Relaxed structures: amorphous Hf70La23Al7 oxynitride with 43% N

A learned potential made each cell by melting and quenching, and DFT then relaxed it at 0 K.

A cell of the glass, with its volume free (Al3Hf28La9N26O35), relaxed in r2SCAN+rVV10:
101
Lattice="11.2547 0 0 0 11.2547 0 0 0 11.2547" pbc="T T T"
Hf 5.602 1.613 0.103
La 1.808 8.598 0.219
N 3.514 6.475 0.425
Hf 2.09 1.246 0.508
Hf 5.91 9.638 0.59
O 9.241 3.262 0.675
Hf 9.781 9.615 0.82
N 3.782 2.418 0.868
Hf 4.39 4.466 1.03
O 0.073 1.692 1.16
N 6.233 3.408 1.213
La 9.833 6.355 1.168
O 8.749 0.174 1.55
O 4.103 9.075 1.512
O 0.379 10.315 1.5
N 5.405 0.329 1.78
N 0.127 4.471 1.751
O 5.84 5.978 2.218
O 6.935 9.38 2.298
Hf 3.875 7.023 2.374
Al 4.176 1.616 2.519
Hf 9.848 3.231 2.609
N 9.753 8.423 2.589
N 2.602 0.633 2.734
N 1.808 7.278 2.791
N 3.472 4.956 2.905
Hf 7.151 0.085 3.011
Hf 0.585 0.421 2.975
Hf 6.737 3.824 3.214
Hf 1.384 5.191 3.2
N 8.629 4.787 3.328
O 7.871 2.101 3.389
Hf 4.06 10.143 3.375
O 4.865 2.614 3.843
La 7.025 7.065 3.797
N 10.885 2.036 3.909
Hf 0.291 7.881 3.995
Al 9.466 9.567 4.013
N 4.734 8.182 4.069
N 11.048 6.006 4.343
O 11.191 10.181 4.279
N 5.451 11.148 4.478
N 8.21 10.663 4.627
O 2.651 9.875 4.848
Hf 3.971 4.418 4.874
N 1.828 4.271 5.043
N 6.027 4.933 4.95
Al 9.516 5.205 4.967
O 9.64 8.325 5.21
La 9.069 1.366 5.602
Hf 5.105 1.485 5.72
Hf 0.597 2.799 5.725
Hf 3.463 8.121 5.666
O 3.417 6.129 5.9
O 1.29 7.911 5.944
O 9.997 3.738 5.957
O 6.823 2.283 6.212
N 8.429 6.123 6.171
La 6.666 9.77 6.309
Hf 0.887 10.212 6.287
N 0.188 0.891 6.445
O 3.873 2.926 6.412
Hf 1.53 5.598 6.787
Hf 6.947 5.025 6.92
Hf 9.782 7.662 7.024
O 4.695 8.751 7.048
O 5.516 0.345 7.363
N 0.872 3.673 7.614
O 10.929 6.074 7.56
O 2.267 10.808 7.564
N 10.714 9.53 7.672
O 8.234 0.212 7.769
N 8.156 8.442 8.037
N 8.01 3.609 8.154
Hf 10.181 4.197 8.201
Hf 6.95 1.739 8.3
O 2.797 5.644 8.398
N 6.207 6.069 8.582
La 0.615 0.846 8.826
La 3.278 3.399 8.781
Hf 9.173 10.056 8.861
La 3.991 10.156 8.882
O 5.303 2.249 9.342
O 2.872 8.207 9.504
O 10.233 2.472 9.609
Hf 7.205 7.565 9.609
Hf 4.126 6.611 9.713
O 10.457 5.054 10.05
O 7.543 1.648 10.344
N 1.66 2.611 10.34
O 4.693 4.638 10.289
O 5.449 8.253 10.323
La 7.26 4.324 10.407
O 5.61 11.008 10.429
N 10.222 10.981 10.365
O 2.37 10.989 10.551
O 7.974 9.277 10.83
O 8.022 6.388 10.979
Hf 0.048 3.591 11.096
Hf 9.314 1.309 11.19
O 10.764 8.101 11.203

A cell of the glass, with its volume free (Al3Hf28La9N26O35), relaxed in r2SCAN+rVV10:
101
Lattice="11.2733 0 0 0 11.2733 0 0 0 11.2733" pbc="T T T"
Hf 8.901 2.033 0.019
La 2.971 8.216 0.22
N 9.108 11.212 0.239
Hf 10.063 7.205 0.349
Al 10.901 3.871 0.71
O 5.197 7.59 0.696
N 5.722 4.321 0.769
O 1.417 3.46 0.917
N 2.574 6.035 0.88
Hf 3.67 4.251 1.049
Hf 3.865 0.089 1.34
N 1.681 0.252 1.274
Al 7.43 4.991 1.258
N 10.771 5.565 1.352
Hf 7.701 10.088 1.395
N 10.447 2.26 1.492
O 0.685 7.963 1.504
Hf 6.127 2.306 1.742
O 9.234 8.526 1.709
N 5.937 0.102 1.764
N 3.831 2.163 1.784
N 7.99 3.33 2.07
O 3.552 9.549 2.229
Hf 1.107 1.832 2.25
Hf 1.102 6.21 2.314
Hf 5.808 7.418 2.514
La 11.137 10.009 2.53
N 7.394 6.123 2.739
N 6.883 9.019 3.026
Hf 9.265 2.04 3.248
O 8.341 0.151 3.283
O 3.538 4.521 3.273
O 11.004 0.915 3.66
O 4.244 7.292 3.762
N 5.713 1.889 3.906
Hf 3.835 2.675 3.921
Hf 8.574 7.869 3.896
Hf 6.312 11.201 3.879
O 2.071 1.778 4.121
Hf 8.011 4.633 4.176
Hf 3.375 9.058 4.214
N 10.333 3.627 4.329
O 1.478 9.619 4.341
O 0.732 6.447 4.39
N 10.192 8.954 4.483
O 8.094 2.643 4.873
N 4.748 10.235 5.006
N 9.004 6.139 5.136
Hf 0.363 2.302 5.18
La 4.098 5.716 5.501
N 6.494 4.956 5.563
Hf 0.513 8.263 5.599
Hf 10.876 5.215 5.725
N 7.632 8.475 5.673
O 4.098 3.211 5.923
O 6.978 0.02 6.045
O 2.73 7.95 6.003
N 1.238 3.898 6.072
La 9.252 10.519 6.109
La 6.417 2.58 6.318
Hf 6.009 9.485 6.405
Hf 7.395 6.611 6.502
N 10.888 1.206 6.719
O 5.374 7.418 6.914
O 0.01 6.767 7.042
N 11.223 9.407 7.339
Hf 2.626 3.404 7.371
O 9.792 4.205 7.564
Hf 0.996 11.168 7.601
O 2.661 1.302 7.715
O 3.163 5.308 7.699
Hf 3.474 8.149 7.937
O 2.646 10.001 8.117
O 8.131 6.761 8.336
N 5.273 9.73 8.322
Hf 10.534 2.45 8.448
O 8.636 10.158 8.443
Hf 4.074 0.072 8.578
O 5.396 1.708 8.554
Al 11.244 7.855 8.574
O 1.122 3.333 8.837
O 1.712 7.714 9.028
O 7.023 4.416 9.076
O 8.957 1.427 9.218
Hf 9.003 5.105 9.245
N 0.314 0.589 9.33
O 4.103 7.261 9.601
La 6.974 11.255 9.577
La 1.866 5.468 9.732
O 10.611 6.394 9.675
Hf 10.035 10.581 9.796
La 6.358 7.43 9.915
Hf 5.681 3.32 10.029
O 10.676 8.747 10.241
N 3.616 3.661 10.273
N 10.022 3.597 10.354
La 2.026 1.808 10.469
O 3.879 0.031 10.572
N 6.816 1.947 11.05
O 7.069 9.333 10.958
O 8.288 6.021 11.209

A cell of the glass, with its volume free (Al3Hf27La9N26O33), relaxed in r2SCAN+rVV10:
98
Lattice="11.1602 0 0 0 11.1602 0 0 0 11.1602" pbc="T T T"
La 2.582 10.558 0.072
N 9.626 1.444 0.229
O 9.664 6.189 0.183
Hf 7.664 1.298 0.315
Hf 11.143 7.423 0.332
Hf 0.597 2.107 0.408
O 7.898 10.413 0.741
O 0.657 0.025 0.945
O 1.462 4.086 0.957
Hf 10.005 10.404 0.959
La 3.517 5.361 1.13
La 7.721 7.007 1.395
N 4.36 3.073 1.453
O 1.693 7.31 1.558
O 7.933 4.46 1.76
N 10.001 8.482 1.914
Hf 4.531 8.838 2.092
Hf 6.117 3.577 2.337
N 7.066 1.492 2.449
O 1.378 1.939 2.452
O 5.439 5.555 2.495
O 6.402 8.95 2.544
O 3.616 10.499 2.554
O 10.156 3.033 2.679
Hf 7.557 10.684 2.839
Hf 0.815 3.991 2.922
O 9.561 11.142 2.884
N 10.902 5.774 3.198
La 3.528 1.69 3.372
Hf 9.093 4.704 3.434
Hf 1.731 6.854 3.519
N 8.255 6.587 3.606
N 3.549 7.941 3.665
N 2.502 4.984 3.804
Hf 9.936 7.649 3.755
Hf 10.993 1.195 3.859
N 5.763 3.189 4.351
N 1.161 10.803 4.497
La 5.237 6.241 4.688
Hf 3.016 9.763 4.661
Hf 7.451 1.918 4.761
N 0.602 3.05 4.834
N 7.181 10.871 4.797
O 4.262 0.048 5.118
N 0.627 7.643 5.073
O 9.655 9.267 5.058
O 8.481 3.78 5.173
N 9.575 1.336 5.437
O 3.191 2.355 5.777
Hf 2.174 4.148 5.787
Hf 0.351 9.499 5.973
Hf 8.803 10.672 6.129
O 4.124 4.802 6.212
N 5.052 8.512 6.246
O 7.071 6.359 6.264
Hf 5.744 10.508 6.322
Hf 5.01 3.001 6.36
Hf 10.455 3.031 6.518
N 6.518 1.466 6.566
Al 0.3 6.57 6.636
O 2.333 9.668 6.567
N 10.261 5.221 6.744
Hf 8.276 4.938 7.128
O 1.855 5.812 7.062
N 7.463 9.625 7.392
O 1.144 3.02 7.455
Hf 6.455 7.764 7.48
O 6.297 4.006 7.64
O 0.393 8.035 7.657
N 10.232 10.326 7.704
La 2.546 0.929 7.831
N 8.865 3.059 8.01
La 2.984 7.947 8.049
O 4.616 10.554 8.265
Hf 7.138 2.149 8.425
O 4.411 2.226 8.372
N 5.027 6.847 8.711
Al 0.172 9.321 8.874
O 7.771 5.694 8.962
Hf 8.601 9.885 9.13
O 1.805 9.903 9.17
La 1.591 4.598 9.299
Hf 5.822 4.974 9.393
N 7.395 0.341 9.517
O 6.945 8.611 9.785
Hf 5.675 10.368 9.891
O 1.319 6.811 10.033
O 11.095 3.404 10.143
O 3.921 4.418 10.087
Al 5.517 7.591 10.292
N 2.318 1.656 10.378
N 6.62 3.032 10.37
N 10.286 9.116 10.359
La 9.044 4.146 10.522
Hf 4.273 2.411 10.612
O 4.945 0.54 11.119
O 5.938 6.129 11.141
N 4.522 8.84 11.14

A cell of the glass, with its volume free (Al2Hf28La10N26O35), relaxed in r2SCAN+rVV10:
101
Lattice="11.1466 0 0 0 11.1466 0 0 0 11.1466" pbc="T T T"
N 2.55 4.537 0.448
Hf 4.344 1.235 0.452
O 7.461 9.102 0.579
O 5.431 6.701 0.856
O 0.015 0.066 0.982
Hf 9.704 1.53 1.095
N 5.569 2.751 1.144
O 8.508 6.06 1.095
N 5.545 10.922 1.125
O 2.317 1.582 1.247
O 8.649 3.332 1.178
La 3.956 8.765 1.37
La 1.039 6.847 1.451
Hf 1.18 3.423 1.695
Hf 7.071 7.279 1.773
O 10.854 4.866 1.925
La 4.465 4.748 2.049
O 10.66 8.443 2.029
N 8.362 0.799 2.491
O 3.117 6.718 2.609
Hf 6.945 10.353 2.597
Hf 1.34 0.291 2.782
Hf 6.704 2.169 2.836
O 5.704 8.714 2.942
O 2.587 9.879 2.87
N 0.003 2.174 2.959
Hf 8.742 4.857 2.963
O 2.294 4.148 3.327
N 6.88 5.844 3.316
O 8.209 8.697 3.275
O 5.167 3.268 3.822
O 10.828 10.709 3.771
Hf 10.254 8.767 3.907
N 5.848 0.567 3.953
N 8.018 3.202 4.182
N 9.478 6.288 4.179
N 2.423 1.175 4.319
Hf 9.571 1.331 4.258
Hf 2.551 6.165 4.435
O 0.754 7.579 4.7
La 4.265 9.927 4.71
Hf 1.273 2.976 4.779
Hf 7.641 7.251 4.832
Hf 4.2 1.957 5.076
Hf 6.267 4.3 5.282
N 3.402 7.879 5.291
O 8.659 0.049 5.379
N 4.145 5.272 5.53
N 1.108 4.991 5.644
O 10.882 2.059 5.771
Hf 10.529 6.255 5.933
O 6.216 8.597 5.886
N 9.097 8.173 6.057
N 6.855 5.967 6.291
O 0.404 9.803 6.266
N 2.683 2.713 6.452
Hf 4.848 6.995 6.524
O 4.322 0.536 6.599
La 6.95 0.661 6.618
N 5.667 2.832 6.621
Hf 1.839 8.259 6.57
La 1.46 0.534 7.04
O 9.296 5.103 6.961
Hf 2.642 4.693 7.098
Al 10.277 9.018 7.219
N 0.172 7.505 7.623
O 2.783 9.726 7.557
Hf 7.526 8.591 7.666
N 3.017 6.792 7.829
La 10.225 3.242 7.909
Hf 4.33 2.092 8.102
O 8.378 1.665 8.187
Hf 7.713 5.608 8.308
O 5.93 7.289 8.29
O 6.559 10.179 8.357
N 9.206 9.803 8.462
N 1.069 4.638 8.592
O 10.991 1.01 8.841
O 3.711 3.932 8.796
Al 9.317 0.394 8.973
O 8.344 7.337 9.068
Hf 1.091 6.591 9.184
O 2.483 1.596 9.258
O 6.233 4.725 9.322
N 8.862 4.312 9.489
Hf 2.851 9.273 9.561
N 5.308 1.144 9.732
O 0.884 9.911 9.662
La 4.534 6.219 9.832
Hf 1.967 3.517 9.975
O 4.828 9.022 10.192
La 7.134 2.844 10.272
Hf 6.288 10.33 10.368
Hf 1.133 0.553 10.542
N 2.412 7.601 10.606
O 8.697 0.63 10.664
N 10.832 6.56 10.656
La 9.709 8.663 10.661
N 0.154 2.83 11.028
O 2.926 10.7 11.005
Hf 9.861 4.817 11.138

A cell of the glass, with its volume free (Al3Hf28La9N26O35), relaxed in r2SCAN+rVV10:
101
Lattice="11.1196 0 0 0 11.1196 0 0 0 11.1196" pbc="T T T"
O 2.968 7.873 0.111
O 5.102 5.942 0.312
N 0.309 2.349 0.352
O 5.917 3.275 0.411
N 1.954 5.352 0.354
N 8.695 9.287 0.395
O 5.277 8.863 0.517
Hf 9.362 3.021 0.712
Hf 3.322 9.754 1.035
N 4.57 0.436 1.072
N 9.303 0.877 1.069
O 10.231 4.789 1.083
O 1.895 0.332 1.304
Hf 6.475 1.418 1.342
Hf 1.014 4 1.531
La 10.135 7.107 1.483
O 2.823 3.014 1.589
Hf 6.962 8.678 1.592
O 7.527 6.672 1.721
Hf 2.528 6.735 1.951
Al 8.923 10.378 2.034
Hf 0.13 1.008 2.159
O 7.885 2.941 2.158
La 6.042 4.696 2.347
N 2.193 8.736 2.466
N 7.122 10.757 2.481
Hf 3.406 1.428 2.655
O 5.356 2.321 2.901
N 8.917 8.597 3.05
N 1.146 5.597 3.092
N 11.082 2.756 3.245
N 3.907 6.002 3.273
O 10.065 10.937 3.344
N 6.039 8.331 3.512
O 1.709 0.395 3.764
O 9.037 5.432 3.78
Hf 7.829 7.024 3.963
Al 1.955 9.642 4.042
O 4.371 0.269 4.249
Hf 6.044 10.308 4.241
La 8.661 1.872 4.269
N 3.099 2.713 4.36
Hf 10.893 4.954 4.39
O 6.277 5.854 4.584
Hf 2.811 4.756 4.683
Hf 4.655 7.343 4.689
Hf 9.729 9.295 4.819
O 3.416 9.007 4.997
O 6.748 0.894 5.079
Hf 1.123 2.131 5.052
Hf 5.099 2.251 5.071
N 0.594 9.287 5.197
O 6.794 3.353 5.29
N 1.119 4.074 5.671
O 10.923 6.528 5.703
O 8.484 7.764 5.702
O 10.338 1.965 5.937
O 8.918 10.737 5.86
O 2.89 6.508 5.962
O 4.298 4.249 6.09
O 6.096 9.625 6.232
Hf 6.361 4.913 6.492
O 5.458 6.955 6.638
Hf 1.166 7.837 6.619
La 3.677 10.564 6.794
O 1.818 1.419 6.929
N 4.772 1.589 7
O 8.322 4.793 7.034
Hf 9.487 6.539 7.253
La 7.119 0.557 7.414
La 10.813 10.923 7.361
Hf 3.223 2.754 7.6
O 1.769 9.655 7.637
Hf 3.854 6.132 7.82
N 10.589 8.314 7.804
La 9.989 3.303 7.992
Hf 6.507 8.531 7.995
N 5.472 4.721 8.398
N 10.627 5.376 8.506
N 2.191 7.234 8.517
O 9.115 1.199 8.575
O 2.666 4.564 8.601
O 5.309 10.236 8.608
N 7.999 7.139 8.717
N 8.041 9.856 8.746
O 5.034 7.493 9.078
N 3.227 1.85 9.502
Hf 9.359 8.435 9.525
Hf 1.434 8.962 9.575
Hf 1.039 5.965 9.652
N 0.031 10.698 9.808
La 7.07 5.207 9.924
Hf 4.65 0.396 10.051
O 8.628 3.435 10.097
N 2.891 10.344 10.241
Hf 8.798 0.089 10.271
O 6.769 0.767 10.477
Hf 1.508 0.901 10.465
N 0.063 7.634 10.548
La 3.834 3.947 10.71
Al 4.608 7.474 10.756

A cell of the glass, with its volume free (Al3Hf28La9N26O35), relaxed in r2SCAN+rVV10:
101
Lattice="11.2533 0 0 0 11.2533 0 0 0 11.2533" pbc="T T T"
N 2.749 2.678 0.013
O 8.203 8.209 0.065
N 0.387 0.236 0.434
La 9.201 4.61 0.432
Hf 5.798 4.715 0.596
N 3.467 0.056 0.737
O 8.97 0.29 0.732
Hf 7.289 1.865 0.796
O 3.944 8.43 1.062
O 10.078 6.765 1.223
La 1.513 4.075 1.31
Hf 5.2 10.115 1.257
Hf 4.089 1.893 1.41
Al 10.509 1.149 1.597
O 2.047 6.661 1.682
La 1.923 9.814 1.716
N 7.46 3.53 1.828
N 6.556 6.172 1.93
N 6.351 0.463 2.044
N 10.592 2.984 2.012
O 4.154 4.454 2.04
Hf 8.158 7.584 2.048
O 6.758 9.06 2.313
Hf 8.164 10.66 2.695
N 2.503 2.361 2.854
La 4.249 6.82 2.889
N 9.408 9.03 3.116
N 9.902 0.555 3.267
La 0.086 6.538 3.333
O 4.239 10.197 3.281
O 5.013 2.183 3.426
Hf 7.271 4.832 3.39
O 8.793 6.113 3.411
Hf 10.022 2.499 3.911
Hf 3.757 3.746 3.935
N 1.308 10.444 3.982
Hf 5.441 0.428 4.306
Hf 1.752 1.186 4.321
N 2.188 5.113 4.486
N 5.514 5.123 4.455
O 3.041 7.802 4.591
Hf 10.569 10.008 4.591
O 7.415 10.955 4.593
O 8.394 3.465 4.763
O 0.161 8.072 4.943
N 0.368 2.444 5.134
Hf 3.175 9.765 5.168
N 10.62 5.366 5.425
N 3.362 0.687 5.468
O 5.156 9.879 5.817
O 9.812 0.264 5.932
Hf 0.979 4.229 5.872
N 6.013 1.565 6.094
O 3.892 3.45 6.137
La 7.105 8.587 6.198
Hf 7.855 0.854 6.328
O 9.398 9.014 6.255
Hf 5.358 4.82 6.407
Hf 2.567 6.933 6.41
Hf 10.367 7.192 6.445
Hf 8.899 4.377 6.511
Al 4.282 1.771 6.622
N 8.441 6.415 6.78
N 2.872 8.866 7.003
O 4.333 6.324 7.055
O 0.464 10.023 7.275
O 8.763 2.391 7.483
O 1.931 4.88 7.589
O 10.617 4.12 7.715
N 6.94 4.478 7.655
N 0.728 7.17 7.737
Hf 9.911 10.483 7.739
N 7.658 10.761 7.891
O 4.339 1.774 8.387
La 4.534 10.008 8.426
N 6.761 8.043 8.535
Hf 1.528 8.961 8.603
Hf 7.687 6.223 8.755
La 6.699 2.456 8.882
Hf 0.379 5.472 8.938
O 1.161 2.242 9.064
Hf 10.372 2.601 9.066
O 10.313 0.638 9.168
O 2.422 10.723 9.223
La 3.317 3.8 9.311
N 9.714 6.318 9.497
O 3.346 8.229 9.475
Hf 7.565 9.433 9.693
N 9.733 9.526 9.672
O 1.797 5.489 10.33
O 8.62 2.489 10.4
O 10.966 3.974 10.403
O 7.174 5.057 10.393
Hf 1.943 0.943 10.463
O 5.977 10.239 10.605
Hf 10.195 7.801 10.73
O 0.976 8.23 10.662
Al 10.156 11.01 10.682
O 4.344 5.658 10.796
Hf 2.914 7.086 11.018
N 5.621 2.644 11.189
